Relaxed point defects in ScPO4 (I41/amd)

Each is one defect in a periodic cell, named by the atoms that it adds and removes. Nearby atoms may have rearranged, and its site needn't be the most stable one. Unless it was free, the lattice is the bulk crystal's, which may come from another functional.

One interstitial Zn atom (O64P16Sc16Zn, charge -3, atomic moments summing to 0.8 μB), loosely relaxed in r2SCAN:
97
Lattice="6.5904 -6.5904 5.7934 6.5904 6.5904 5.7934 -6.5904 -6.5904 5.7934" pbc="T T T"
O -1.222 -1.689 2.708
O 1.158 -1.73 2.665
P -0.012 -1.69 3.638
Sc 3.324 1.686 3.743
O 3.242 -2.804 4.091
O 3.2 -0.438 4.186
O -0.014 -2.86 4.63
O 0.033 -0.501 4.595
Sc -0.015 -4.936 5.08
P 3.256 -1.651 5.097
O 4.335 -4.815 5.412
O -2.028 -4.945 5.582
O 2.03 -4.921 5.56
O 4.497 1.662 5.599
O 2.116 1.663 5.655
O 4.464 -1.65 6.04
O 2.095 -1.693 6.098
P 3.253 -4.923 6.487
Sc 6.588 -1.736 6.534
Sc -0.01 -1.638 6.518
Sc 6.527 5.072 6.539
Zn -4.86 -6.102 6.607
P 3.318 1.653 6.589
P -2.963 -5.169 6.803
O 5.773 -6.12 6.873
O 6.516 -3.755 6.994
O 0.062 -3.726 7.021
O 6.594 0.445 7.005
O 6.575 2.827 7.009
O 0.063 -6.094 7.099
O 3.224 -6.122 7.443
O 3.335 -3.756 7.479
O 3.342 0.445 7.521
O 3.334 2.851 7.537
O -3.081 -3.805 7.595
P 6.673 -5.121 7.827
O -2.455 -6.144 7.921
Sc -3.296 -8.168 7.99
Sc 3.302 -8.233 7.973
P 0.107 -4.875 8.039
Sc 3.309 -1.64 7.973
P 6.565 1.639 7.972
O -1.17 -8.294 8.434
O 1.198 -8.256 8.449
O -1.184 -1.647 8.443
O 5.409 -1.592 8.442
O 1.191 -1.64 8.45
O 7.781 -1.644 8.46
O 7.767 1.646 8.935
O 5.508 -5.005 8.976
O 1.33 -4.887 8.955
O 5.396 1.636 8.954
O 7.838 -4.781 9.101
O -0.997 -4.722 9.091
P -0.001 -8.212 9.409
Sc 3.435 -4.959 9.382
P 0.001 -1.623 9.42
P 6.587 -1.618 9.42
Sc 9.836 1.675 9.378
Sc 3.147 1.674 9.509
O 3.411 -2.855 9.842
O 3.323 -9.4 9.884
O 3.281 -7.045 9.91
O 9.86 -2.807 9.909
O 3.273 -0.486 9.901
O 9.861 -0.443 9.906
O 0.005 -7.008 10.348
O -0.018 -0.401 10.325
O -0.044 -9.375 10.39
O 0.008 -2.768 10.426
O 6.538 -2.777 10.403
O 6.603 -0.429 10.393
Sc -0.141 -11.466 10.785
Sc 6.631 -4.916 10.753
P 3.325 -1.695 10.839
O 1.788 -11.349 10.905
P 3.295 -8.242 10.871
Sc 0.056 -4.887 10.909
P 9.845 -1.626 10.876
O 2.113 -4.939 11.345
O 4.47 -4.946 11.323
O 2.114 -8.268 11.846
O 4.481 -8.24 11.84
O 2.12 -1.822 11.758
O 11.013 -1.676 11.848
O 4.485 -1.612 11.833
O 8.652 -1.637 11.837
P 3.297 -4.948 12.307
Sc 6.569 -1.631 12.324
O 6.454 -6.142 12.692
O 6.477 -3.735 12.681
O 3.289 -6.146 13.269
O 3.3 -3.762 13.278
P 6.516 -4.936 13.633
Sc 3.306 -8.31 13.764
O 7.769 -4.95 14.441
O 5.36 -4.914 14.648

One interstitial Zn atom (O64P16Sc16Zn, charge -1, atomic moments summing to 0.8 μB), loosely relaxed in r2SCAN:
97
Lattice="6.5904 -6.5904 5.7934 6.5904 6.5904 5.7934 -6.5904 -6.5904 5.7934" pbc="T T T"
O 0.253 0.143 0.786
O -1.102 -1.772 2.642
O 1.279 -1.704 2.675
P 0.089 -1.68 3.617
Sc 3.23 1.638 3.615
O 3.374 -2.84 4.097
O 3.343 -0.465 4.085
O 0.003 -0.455 4.541
O 0.055 -2.842 4.616
Sc -0.014 -4.93 5.06
P 3.336 -1.648 5.059
O -4.447 -4.906 5.514
O 2.075 -4.819 5.457
O 4.49 1.61 5.532
O -2.094 -4.955 5.567
O 4.451 -4.996 5.573
O 2.123 1.612 5.565
O 2.133 -1.64 5.999
O 4.501 -1.647 6.061
Sc 6.741 4.831 6.321
P -3.299 -4.951 6.518
P 3.21 -4.888 6.472
Sc 0.013 -1.659 6.463
Sc 6.605 -1.699 6.536
P 3.32 1.609 6.518
O 6.604 2.773 6.947
O 0.013 -6.144 6.986
O 0.006 -3.788 6.983
O 6.561 -3.761 7.021
O 6.578 0.412 7.004
O 3.059 -6.101 7.393
O -3.321 -6.146 7.476
O -3.311 -3.775 7.502
O 3.287 -3.735 7.465
O 3.324 0.426 7.493
O 3.326 2.788 7.487
Zn 5.185 -6.484 7.697
P 6.596 1.618 7.949
Sc -3.255 -8.254 7.96
Sc 3.255 -8.308 7.989
P -0.007 -4.966 7.966
Sc 3.327 -1.655 7.963
P 6.34 -4.726 8.222
O -1.182 -1.785 8.335
O 1.209 -1.754 8.32
O -1.183 -8.254 8.444
O 7.813 -1.63 8.447
O 1.172 -8.258 8.463
O 5.447 -1.632 8.522
O -1.209 -4.982 8.917
O 1.169 -4.972 8.947
O 7.785 1.647 8.909
O 5.412 1.656 8.928
O 7.687 -4.855 9.022
O 5.374 -4.19 9.334
P 0.018 -1.754 9.282
P -0.011 -8.281 9.435
Sc 3.307 1.641 9.417
Sc 9.9 1.638 9.405
Sc 3.316 -4.929 9.455
P 6.662 -1.596 9.459
O 3.302 -9.455 9.906
O 3.267 -7.074 9.898
O 3.257 -2.821 9.863
O 9.921 -2.849 9.903
O 3.311 -0.456 9.898
O 9.909 -0.476 9.896
O 0.009 -0.538 10.158
O 0.041 -2.922 10.278
O -0.009 -9.463 10.398
O -0.01 -7.09 10.403
O 6.643 -0.378 10.384
O 6.809 -2.701 10.514
Sc -0.004 -5.011 10.846
P 3.354 -1.661 10.843
Sc 0.054 -11.674 10.924
P 3.292 -8.258 10.862
P 9.927 -1.659 10.871
Sc 6.601 -4.846 10.951
O 2.105 -4.972 11.365
O 4.483 -5.024 11.413
O 2.113 -8.269 11.843
O 4.488 -8.246 11.816
O 2.203 -1.718 11.841
O 4.556 -1.67 11.79
O 11.135 -1.647 11.816
O 8.756 -1.659 11.855
P 3.283 -4.986 12.344
Sc 6.652 -1.622 12.34
O 6.602 -6.151 12.809
O 6.601 -3.767 12.834
O 3.259 -6.165 13.323
O 3.306 -3.786 13.301
Sc 3.304 -8.267 13.753
P 6.6 -4.973 13.793
O 5.406 -4.975 14.746
O 7.801 -4.971 14.737

One interstitial Zn atom (O64P16Sc16Zn, charge +1, atomic moments summing to 0.9 μB), loosely relaxed in r2SCAN:
97
Lattice="6.5904 -6.5904 5.7934 6.5904 6.5904 5.7934 -6.5904 -6.5904 5.7934" pbc="T T T"
O -1.22 -1.691 2.661
O 1.166 -1.706 2.687
P -0.042 -1.665 3.64
Sc 3.364 1.695 3.664
O 3.312 -2.84 4.131
O 3.295 -0.449 4.07
O -0.026 -2.831 4.629
O -0.033 -0.444 4.567
Sc 0.025 -4.932 5.064
P 3.291 -1.62 5.067
O 2.098 -4.949 5.548
O 4.461 -4.918 5.518
O -2.077 -4.808 5.482
O 2.112 1.652 5.515
O 4.484 1.667 5.554
O -4.475 -4.984 5.667
O 2.099 -1.614 6.03
O 4.478 -1.603 6.038
P 3.288 -4.926 6.511
P -3.186 -4.816 6.507
Sc -0.004 -1.635 6.528
Sc 6.591 -1.601 6.514
P 3.283 1.66 6.513
Sc 6.452 4.791 6.47
O -0.024 -6.105 6.992
O 6.384 -6.035 7.005
O 0.008 -3.734 7.013
O 6.532 -3.673 6.982
O 6.595 0.444 6.993
O 6.611 2.79 6.979
Zn -4.941 -6.632 7.238
O 3.32 -6.106 7.489
O -3.085 -6.035 7.477
O -3.236 -3.673 7.499
O 3.288 -3.735 7.469
O 3.278 0.478 7.488
O 3.266 2.847 7.482
Sc -3.158 -8.389 8.011
Sc 3.282 -8.218 7.971
P 0.008 -4.925 7.97
P 6.483 -4.816 7.975
Sc 3.3 -1.635 7.953
P 6.591 1.622 7.966
O -1.131 -8.231 8.441
O 1.22 -8.206 8.443
O -1.183 -1.602 8.443
O 5.404 -1.633 8.448
O 7.778 -1.62 8.439
O 1.196 -1.613 8.452
O 7.771 -4.983 8.815
O 1.198 -4.949 8.934
O 5.397 1.647 8.919
O 7.77 1.633 8.946
O -1.165 -4.918 8.964
O 5.373 -4.81 8.999
P 0.043 -8.22 9.417
Sc 3.271 -4.932 9.417
P 0.004 -1.619 9.414
P 6.595 -1.634 9.413
Sc 9.867 1.642 9.417
Sc 3.304 1.66 9.38
O 3.255 -9.423 9.901
O 3.309 -7.042 9.882
O 3.322 -2.83 9.852
O 9.853 -2.818 9.891
O 3.33 -0.444 9.914
O 9.867 -0.444 9.89
O -0.017 -2.84 10.35
O 0.031 -9.408 10.383
O 0.019 -7.035 10.384
O 6.63 -2.833 10.373
O 6.577 -0.452 10.392
O 0 -0.449 10.412
Sc -0.069 -11.486 10.817
P 3.338 -1.665 10.842
P 3.291 -8.224 10.862
Sc 0.019 -4.949 10.858
Sc 6.582 -4.931 10.895
P 9.842 -1.63 10.857
O 2.116 -4.957 11.33
O 4.489 -4.943 11.356
O 2.107 -8.211 11.836
O 4.482 -8.223 11.827
O 2.128 -1.706 11.794
O 4.515 -1.691 11.821
O 8.665 -1.615 11.832
O 11.016 -1.641 11.834
P 3.295 -4.968 12.309
Sc 6.604 -1.628 12.304
O 6.608 -6.112 12.786
O 6.62 -3.743 12.792
O 3.291 -6.147 13.283
O 3.275 -3.8 13.296
Sc 3.295 -8.191 13.761
P 6.603 -4.93 13.761
O 5.402 -4.924 14.72
O 7.773 -4.938 14.759

One interstitial B atom (BO64P16Sc16, charge +3), loosely relaxed in r2SCAN:
97
Lattice="6.5904 -6.5904 5.7934 6.5904 6.5904 5.7934 -6.5904 -6.5904 5.7934" pbc="T T T"
B 1.455 0.191 2.171
O -1.093 -1.59 2.572
O 1.287 -1.162 2.704
P -0.026 -1.531 3.644
Sc 3.427 1.722 3.758
O 3.302 -2.815 4.085
O 3.392 -0.429 4.072
O 0.165 -2.779 4.46
O -0.122 -0.396 4.639
Sc 0.036 -4.979 5.067
P 3.323 -1.613 5.059
O 2.143 -4.947 5.529
O -4.549 -4.821 5.495
O 2.124 1.646 5.542
O 4.537 -4.99 5.608
O 4.505 1.693 5.582
O -2.165 -5.111 5.674
O 2.118 -1.582 6.005
O 4.497 -1.648 6.043
Sc 6.515 4.81 6.378
P 3.305 -4.951 6.532
P -3.413 -4.919 6.49
Sc 0.017 -1.651 6.533
Sc 6.595 -1.573 6.51
P 3.295 1.656 6.543
O -0.017 -3.767 6.945
O 0.051 -6.138 6.973
O 6.576 -3.722 7.001
O 6.558 0.489 6.994
O 6.643 2.859 7.049
O 6.84 -6.141 7.07
O -3.783 -6.231 7.428
O 3.283 -6.132 7.512
O 3.288 -3.754 7.486
O 3.308 0.467 7.504
O 3.288 2.841 7.506
O -3.354 -3.852 7.563
P -0.001 -4.946 7.932
Sc -3.128 -8.407 7.965
Sc 3.292 -8.236 7.976
P 6.487 -4.842 7.965
Sc 3.301 -1.654 7.964
P 6.593 1.648 7.996
O -1.137 -8.219 8.419
O 1.222 -8.244 8.447
O 1.18 -1.662 8.423
O -1.195 -1.643 8.422
O 5.401 -1.643 8.442
O 7.778 -1.638 8.416
O 7.788 -5.194 8.857
O -1.212 -4.996 8.878
O 1.157 -4.912 8.935
O 5.367 -4.929 8.928
O 7.785 1.596 8.955
O 5.414 1.663 8.983
P 0.04 -8.228 9.412
Sc 3.219 -4.948 9.418
P 6.597 -1.66 9.397
P -0.01 -1.649 9.384
Sc 3.298 1.63 9.396
Sc 9.873 1.615 9.43
O 3.367 -9.449 9.876
O 3.337 -7.072 9.899
O 3.296 -2.851 9.885
O 9.881 -2.826 9.892
O 3.23 -0.471 9.923
O 9.886 -0.46 9.886
O -0.046 -2.858 10.345
O 6.636 -2.891 10.321
O -0.007 -9.411 10.382
O 0.025 -7.038 10.378
O 0 -0.479 10.387
O 6.593 -0.497 10.399
Sc -0.024 -11.488 10.745
P 3.326 -8.27 10.86
Sc 0.022 -4.966 10.861
P 3.26 -1.678 10.868
P 9.871 -1.634 10.861
Sc 6.543 -4.921 10.975
O 2.094 -4.97 11.343
O 4.467 -4.939 11.34
O 2.128 -8.281 11.822
O 4.505 -8.31 11.844
O 4.461 -1.656 11.844
O 8.696 -1.648 11.836
O 11.063 -1.644 11.83
O 2.076 -1.746 11.856
P 3.283 -4.985 12.309
Sc 6.622 -1.636 12.293
O 6.579 -6.121 12.795
O 6.573 -3.747 12.786
O 3.299 -6.166 13.274
O 3.276 -3.808 13.302
Sc 3.292 -8.237 13.745
P 6.581 -4.935 13.758
O 5.393 -4.927 14.729
O 7.768 -4.932 14.72

One interstitial B atom (BO64P16Sc16, charge +1), loosely relaxed in r2SCAN:
97
Lattice="6.5904 -6.5904 5.7934 6.5904 6.5904 5.7934 -6.5904 -6.5904 5.7934" pbc="T T T"
O 0.417 0.091 0.652
B 1.115 0.229 1.808
O -1.168 -1.528 2.586
O 1.186 -1.121 2.585
P -0.036 -1.46 3.586
Sc 3.337 1.733 3.754
O 3.257 -2.796 4.071
O 3.349 -0.422 4.064
O 0.153 -2.714 4.424
O -0.05 -0.343 4.619
P 3.313 -1.604 5.049
Sc 0.042 -4.934 5.063
O -4.492 -4.706 5.448
O 2.148 -4.921 5.548
O 4.521 -4.96 5.563
O 4.531 1.662 5.58
O -2.159 -5.111 5.675
O 2.156 1.602 5.653
O 4.498 -1.65 6.018
O 2.127 -1.571 6.017
Sc 6.494 4.779 6.258
P -3.414 -4.883 6.495
P 3.332 -4.934 6.527
Sc 6.596 -1.69 6.542
Sc 0.015 -1.636 6.452
P 3.359 1.639 6.581
O 0.003 -3.783 6.921
O 0.066 -6.143 6.964
O 6.686 -3.858 7.036
O 6.598 0.452 7.019
O 6.629 2.832 7.026
O -3.892 -6.115 7.437
O 3.316 -6.115 7.506
O -3.292 -3.789 7.535
O 3.34 -3.744 7.491
O 3.354 2.839 7.527
O 3.397 0.457 7.553
P 0.011 -4.955 7.929
Sc -3.23 -8.323 7.962
Sc 3.286 -8.221 7.965
Sc 3.295 -1.65 7.962
P 6.611 1.639 7.99
P 6.858 -4.79 8.252
O -1.218 -1.813 8.267
O 1.17 -1.748 8.355
O 5.391 -1.613 8.433
O 1.194 -8.256 8.456
O -1.179 -8.229 8.454
O 7.757 -1.673 8.492
O -1.208 -5.023 8.861
O 1.185 -4.929 8.917
O 5.524 -4.909 9.013
O 7.805 1.637 8.952
O 5.434 1.678 8.985
O 7.88 -4.351 9.319
P -0.062 -1.753 9.261
P 0.014 -8.262 9.431
Sc 3.35 -4.93 9.406
P 6.549 -1.601 9.441
Sc 3.308 1.648 9.42
Sc 9.9 1.64 9.429
O 3.348 -9.408 9.854
O 3.274 -7.035 9.886
O 3.378 -2.834 9.873
O 9.963 -2.803 9.903
O 3.173 -0.471 9.932
O 9.875 -0.445 9.875
O -0.176 -0.547 10.147
O -0.066 -2.935 10.259
O -0.01 -9.443 10.403
O 0.022 -7.075 10.404
O 6.584 -0.39 10.375
O 6.421 -2.721 10.484
Sc 0.004 -11.599 10.838
P 3.302 -8.235 10.841
Sc 0.038 -5.015 10.847
P 3.264 -1.677 10.872
P 9.865 -1.617 10.857
Sc 6.589 -4.831 10.991
O 2.113 -4.938 11.335
O 4.48 -4.928 11.357
O 2.125 -8.267 11.833
O 4.5 -8.247 11.784
O 2.089 -1.865 11.828
O 8.67 -1.648 11.811
O 11.031 -1.613 11.848
O 4.429 -1.552 11.884
P 3.291 -4.956 12.315
Sc 6.579 -1.61 12.325
O 6.566 -6.129 12.818
O 6.598 -3.741 12.836
O 3.291 -6.148 13.274
O 3.3 -3.78 13.31
Sc 3.283 -8.238 13.743
P 6.588 -4.949 13.79
O 7.788 -4.972 14.734
O 5.394 -4.914 14.744

One interstitial B atom (BO64P16Sc16, charge -1), loosely relaxed in r2SCAN:
97
Lattice="6.5904 -6.5904 5.7934 6.5904 6.5904 5.7934 -6.5904 -6.5904 5.7934" pbc="T T T"
O -1.261 -1.901 2.616
O 1.298 -1.891 2.614
P 0.017 -1.355 3.389
Sc 3.323 1.668 3.658
O 3.379 -2.85 4.115
O 3.314 -0.465 4.091
O 0.018 -2.671 4.548
O 0.026 -0.365 4.663
Sc 0.012 -4.739 5.017
P 3.341 -1.652 5.064
O 4.506 -4.933 5.544
O -4.5 -4.977 5.563
O -2.123 -4.966 5.564
O 2.137 -4.953 5.566
O 2.14 1.607 5.603
O 4.509 1.626 5.555
O 2.165 -1.65 6.034
O 4.527 -1.635 6.043
Sc 6.598 4.686 6.331
Sc 0.019 -1.642 6.366
P -3.314 -4.95 6.531
P 3.334 -4.945 6.527
Sc 6.608 -1.675 6.537
P 3.333 1.62 6.548
O 6.449 -6.535 6.608
O 6.61 2.718 6.913
O 0.016 -6.128 6.979
O 0.011 -3.762 6.971
O 6.627 -3.788 7.009
O 6.608 0.392 7.031
O -3.378 -6.117 7.532
O 3.398 -6.125 7.509
O -3.298 -3.752 7.48
O 3.327 -3.758 7.494
O 3.355 0.44 7.52
O 3.31 2.808 7.507
B 6.613 -6.432 7.916
P 0.017 -4.95 7.941
Sc -3.313 -8.268 7.964
Sc 3.352 -8.276 7.956
Sc 3.313 -1.661 7.956
P 6.606 1.606 7.964
P 6.656 -4.659 8.269
O 1.222 -1.754 8.332
O -1.182 -1.738 8.339
O -1.169 -8.241 8.453
O 1.206 -8.242 8.453
O 5.422 -1.643 8.476
O 7.787 -1.641 8.489
O -1.172 -4.97 8.915
O 1.208 -4.968 8.913
O 5.416 1.67 8.923
O 7.795 1.669 8.925
O 5.402 -4.528 9.155
O 7.855 -4.451 9.195
P 0.023 -1.726 9.272
P 0.019 -8.273 9.42
Sc 3.317 -4.927 9.439
Sc 3.308 1.643 9.431
Sc 9.894 1.651 9.43
P 6.599 -1.562 9.464
O 3.239 -9.447 9.92
O 3.318 -7.062 9.875
O 3.307 -2.837 9.893
O 9.915 -2.832 9.871
O 3.294 -0.465 9.877
O 9.924 -0.461 9.888
O 0.039 -0.527 10.183
O 0.017 -2.922 10.26
O 0.017 -9.456 10.396
O 0.019 -7.082 10.396
O 6.599 -0.335 10.367
O 6.58 -2.687 10.516
Sc 0.021 -5.025 10.83
P 9.9 -1.655 10.849
Sc 0 -11.633 10.864
P 3.286 -8.242 10.858
P 3.305 -1.646 10.853
Sc 6.608 -4.857 11.012
O 2.12 -4.972 11.34
O 4.487 -4.98 11.386
O 2.1 -8.214 11.839
O 4.463 -8.234 11.827
O 2.106 -1.68 11.794
O 11.089 -1.724 11.795
O 4.474 -1.609 11.844
O 8.721 -1.627 11.827
P 3.294 -4.968 12.334
Sc 6.603 -1.575 12.332
O 6.607 -6.118 12.838
O 6.604 -3.736 12.852
O 3.275 -6.145 13.311
O 3.31 -3.775 13.288
Sc 3.311 -8.247 13.749
P 6.606 -4.942 13.806
O 5.411 -4.943 14.762
O 7.799 -4.939 14.762

One interstitial B atom (BO64P16Sc16, charge -3), loosely relaxed in r2SCAN:
97
Lattice="6.5904 -6.5904 5.7934 6.5904 6.5904 5.7934 -6.5904 -6.5904 5.7934" pbc="T T T"
O -1.286 -1.652 2.677
B 1.403 -1.525 3.019
Sc 3.304 1.641 3.614
P -0.194 -1.574 3.761
O 3.394 -2.798 4.083
O 3.47 -0.288 4.288
P 2.587 -1.529 4.483
O -0.315 -2.815 4.72
O -0.323 -0.4 4.76
Sc -0.022 -4.903 5.071
O -4.471 -4.959 5.545
O -2.105 -4.901 5.538
O 2.095 -4.897 5.512
O 4.474 -4.913 5.547
O 2.075 1.738 5.541
O 4.454 1.772 5.519
O 1.978 -1.589 5.923
O 4.614 -1.686 6.253
P -3.284 -4.915 6.515
P 3.276 -4.913 6.492
Sc 6.461 -1.652 6.547
P 3.277 1.719 6.489
Sc -0.069 -1.629 6.595
Sc 6.801 4.916 6.68
O 0.01 -6.1 7.01
O 6.545 -6.104 6.97
O 6.653 -3.755 7.003
O 0.023 -3.742 7.025
O 6.599 0.444 6.999
O 6.355 2.767 6.961
O 3.273 0.53 7.432
O -3.208 -6.085 7.483
O 3.27 -6.105 7.464
O 3.232 -3.755 7.48
O -3.321 -3.725 7.481
O 3.274 2.883 7.495
Sc -3.215 -8.266 7.724
Sc 3.41 -1.612 7.698
O 8.173 3.94 7.948
Sc 3.29 -8.209 7.956
P 0.014 -4.924 7.99
P 6.595 -4.942 7.961
P 6.54 1.629 7.963
O -1.153 -8.205 8.387
O 1.198 -8.217 8.447
O 1.188 -1.623 8.425
O -1.188 -1.65 8.496
O 7.837 -1.634 8.494
O 5.458 -1.643 8.575
O -1.175 -4.895 8.95
O 5.396 -4.902 8.913
O 7.731 1.632 8.934
O 7.764 -4.973 8.956
O 1.195 -4.948 8.963
O 5.377 1.597 8.965
P -0.014 -8.217 9.411
Sc 3.288 -4.899 9.391
P 0.04 -1.631 9.441
Sc 3.292 1.668 9.392
Sc 9.888 1.771 9.384
P 6.67 -1.63 9.471
O 3.4 -0.398 9.736
O 3.347 -2.82 9.826
O 3.265 -9.407 9.922
O 3.253 -7.031 9.903
O 9.901 -2.79 9.892
O 9.91 -0.408 9.903
O -0.006 -9.423 10.346
O -0.01 -7.019 10.354
O 0.077 -2.827 10.396
O 6.691 -2.823 10.441
O 0.034 -0.429 10.38
O 6.7 -0.439 10.44
P 3.388 -1.574 10.698
Sc -0.007 -11.527 10.878
P 3.232 -8.214 10.887
Sc -0.031 -4.931 10.89
Sc 6.577 -4.921 10.877
P 9.938 -1.603 10.868
O 4.485 -5.026 11.243
O 2.118 -4.846 11.384
O 4.585 -1.577 11.668
O 2.211 -1.472 11.653
O 2.045 -8.211 11.833
O 8.739 -1.614 11.842
O 11.114 -1.616 11.834
O 4.389 -8.207 11.905
P 3.359 -4.949 12.279
Sc 6.643 -1.619 12.326
O 6.586 -6.095 12.827
O 6.573 -3.735 12.813
O 3.647 -3.792 13.208
O 3.277 -6.115 13.27
Sc 3.271 -8.207 13.781
P 6.591 -4.914 13.791
O 7.791 -4.898 14.74
O 5.422 -4.951 14.776

One interstitial B atom (BO64P16Sc16, charge -2, atomic moments summing to 0.6 μB), loosely relaxed in r2SCAN:
97
Lattice="6.5904 -6.5904 5.7934 6.5904 6.5904 5.7934 -6.5904 -6.5904 5.7934" pbc="T T T"
O 1.497 -2.215 2.092
O -1.257 -1.619 2.653
B 1.38 -1.448 3.229
Sc 3.31 1.634 3.626
P -0.273 -1.524 3.827
O 3.415 -2.822 4.073
O 3.556 -0.317 4.259
P 2.674 -1.543 4.551
O -0.351 -2.792 4.742
Sc -0.012 -4.884 5.073
O -4.467 -4.964 5.527
O 2.112 -4.915 5.507
O 2.092 1.709 5.542
O 4.474 1.77 5.531
O 4.494 -4.961 5.562
O -2.099 -4.931 5.556
O 2.016 -1.578 5.96
O 4.603 -1.698 6.231
P -3.294 -4.938 6.511
P 3.286 -4.937 6.498
P 3.291 1.711 6.496
Sc 6.671 4.893 6.476
Sc 6.455 -1.662 6.55
Sc -0.08 -1.624 6.603
O 6.437 2.801 6.935
O 6.638 -6.172 7.011
O 0.023 -6.105 6.997
O 6.65 -3.801 7.001
O 0.032 -3.742 7.022
O 6.62 0.462 7.023
O 3.294 0.527 7.446
O -3.269 -6.126 7.474
O 3.265 -6.127 7.473
O -3.331 -3.763 7.492
O 3.243 -3.772 7.475
O 3.28 2.883 7.492
Sc -3.168 -8.252 7.699
Sc 3.419 -1.625 7.712
Sc 3.286 -8.217 7.97
P 6.613 -4.979 7.973
P 0.017 -4.931 7.98
P 6.571 1.671 7.955
O -1.144 -8.211 8.379
O 1.186 -1.622 8.432
O 1.203 -8.22 8.452
O -1.193 -1.644 8.477
O 7.837 -1.645 8.486
O 5.465 -1.653 8.553
O -1.179 -4.916 8.933
O 5.402 -4.945 8.909
O 7.769 1.764 8.913
O 1.191 -4.951 8.962
O 7.768 -4.977 8.986
O 5.407 1.648 8.955
P -0.009 -8.226 9.412
Sc 3.295 -4.911 9.388
P 0.026 -1.629 9.418
Sc 3.307 1.66 9.387
Sc 9.909 1.736 9.396
P 6.669 -1.627 9.46
O 3.439 -0.406 9.731
O 3.379 -2.831 9.788
O 3.273 -9.413 9.914
O 3.265 -7.041 9.925
O 9.898 -2.804 9.891
O 9.903 -0.423 9.895
O -0.012 -9.43 10.348
O -0.011 -7.032 10.36
O 0.035 -2.829 10.378
O 6.687 -2.813 10.44
O 0.005 -0.438 10.38
O 6.7 -0.422 10.412
O 6.127 -6.968 10.629
P 3.397 -1.596 10.673
Sc 0.007 -11.516 10.879
P 3.222 -8.233 10.898
Sc -0.024 -4.966 10.875
Sc 6.571 -4.908 10.898
P 9.925 -1.615 10.859
O 4.476 -4.949 11.28
O 2.105 -4.876 11.356
O 2.196 -1.52 11.59
O 4.578 -1.604 11.677
O 2.025 -8.234 11.829
O 8.738 -1.62 11.841
O 11.108 -1.624 11.825
O 4.364 -8.254 11.931
P 3.322 -4.941 12.283
Sc 6.657 -1.614 12.317
O 6.607 -6.093 12.839
O 6.584 -3.728 12.813
O 3.482 -3.769 13.235
O 3.281 -6.117 13.263
Sc 3.257 -8.226 13.769
P 6.602 -4.908 13.793
O 5.422 -4.936 14.765
O 7.794 -4.895 14.751

One interstitial B atom (BO64P16Sc16, atomic moments summing to 0.7 μB), loosely relaxed in r2SCAN:
97
Lattice="6.5904 -6.5904 5.7934 6.5904 6.5904 5.7934 -6.5904 -6.5904 5.7934" pbc="T T T"
O -1.219 -1.759 2.641
O 1.242 -1.739 2.626
P 0.013 -1.568 3.551
Sc 3.329 1.674 3.658
O 3.337 -2.836 4.099
O 3.327 -0.455 4.09
O 0.025 -2.765 4.573
O 0.017 -0.403 4.586
Sc 0.013 -4.88 5.064
P 3.33 -1.643 5.061
O 4.512 -4.916 5.539
O -4.5 -4.952 5.555
O -2.122 -4.975 5.567
O 2.141 -4.968 5.568
O 2.142 1.618 5.605
O 4.514 1.637 5.557
O 2.143 -1.632 6.021
O 4.513 -1.647 6.042
Sc 6.603 4.687 6.3
Sc 0.016 -1.655 6.427
O 6.488 -6.512 6.539
P -3.318 -4.945 6.53
P 3.341 -4.94 6.526
Sc 6.607 -1.664 6.532
P 3.338 1.63 6.549
O 0.015 -6.137 6.976
O 0.011 -3.779 6.969
O 6.622 -3.763 7.011
O 6.605 0.404 7.028
O 6.609 2.745 6.956
O -3.389 -6.115 7.527
O 3.415 -6.119 7.51
O 3.319 -3.753 7.492
O -3.291 -3.749 7.483
O 3.357 0.447 7.521
O 3.329 2.82 7.512
B 6.617 -6.365 7.805
P 0.017 -4.96 7.949
Sc -3.285 -8.25 7.967
Sc 3.316 -8.254 7.963
Sc 3.317 -1.658 7.957
P 6.606 1.604 7.979
P 6.641 -4.632 8.267
O -1.178 -1.752 8.327
O 1.216 -1.768 8.319
O -1.172 -8.244 8.45
O 1.203 -8.244 8.447
O 5.422 -1.645 8.479
O 7.789 -1.641 8.487
O -1.172 -4.982 8.918
O 1.207 -4.981 8.915
O 5.42 1.658 8.944
O 7.792 1.654 8.944
O 5.398 -4.522 9.157
O 7.849 -4.474 9.186
P 0.023 -1.738 9.269
P 0.017 -8.269 9.417
Sc 3.307 -4.921 9.443
Sc 3.31 1.642 9.434
Sc 9.894 1.647 9.431
P 6.602 -1.582 9.459
O 3.271 -9.433 9.902
O 3.3 -7.05 9.879
O 3.299 -2.834 9.895
O 9.921 -2.829 9.881
O 3.282 -0.465 9.884
O 9.937 -0.461 9.892
O 0.04 -0.535 10.165
O 0.017 -2.932 10.256
O 0.016 -9.453 10.388
O 0.017 -7.085 10.397
O 6.601 -0.366 10.38
O 6.591 -2.704 10.512
Sc 0.006 -11.596 10.826
Sc 0.019 -5.031 10.84
P 3.292 -8.235 10.856
P 9.91 -1.651 10.856
P 3.3 -1.646 10.859
Sc 6.608 -4.853 11.001
O 2.112 -4.96 11.345
O 4.484 -4.969 11.39
O 2.11 -8.227 11.84
O 4.481 -8.225 11.813
O 2.108 -1.685 11.814
O 11.095 -1.715 11.816
O 4.474 -1.61 11.847
O 8.73 -1.621 11.837
P 3.288 -4.959 12.337
Sc 6.604 -1.599 12.333
O 6.608 -6.133 12.812
O 6.604 -3.745 12.836
O 3.272 -6.139 13.312
O 3.292 -3.766 13.296
Sc 3.306 -8.245 13.751
P 6.607 -4.954 13.784
O 5.414 -4.951 14.742
O 7.798 -4.946 14.742
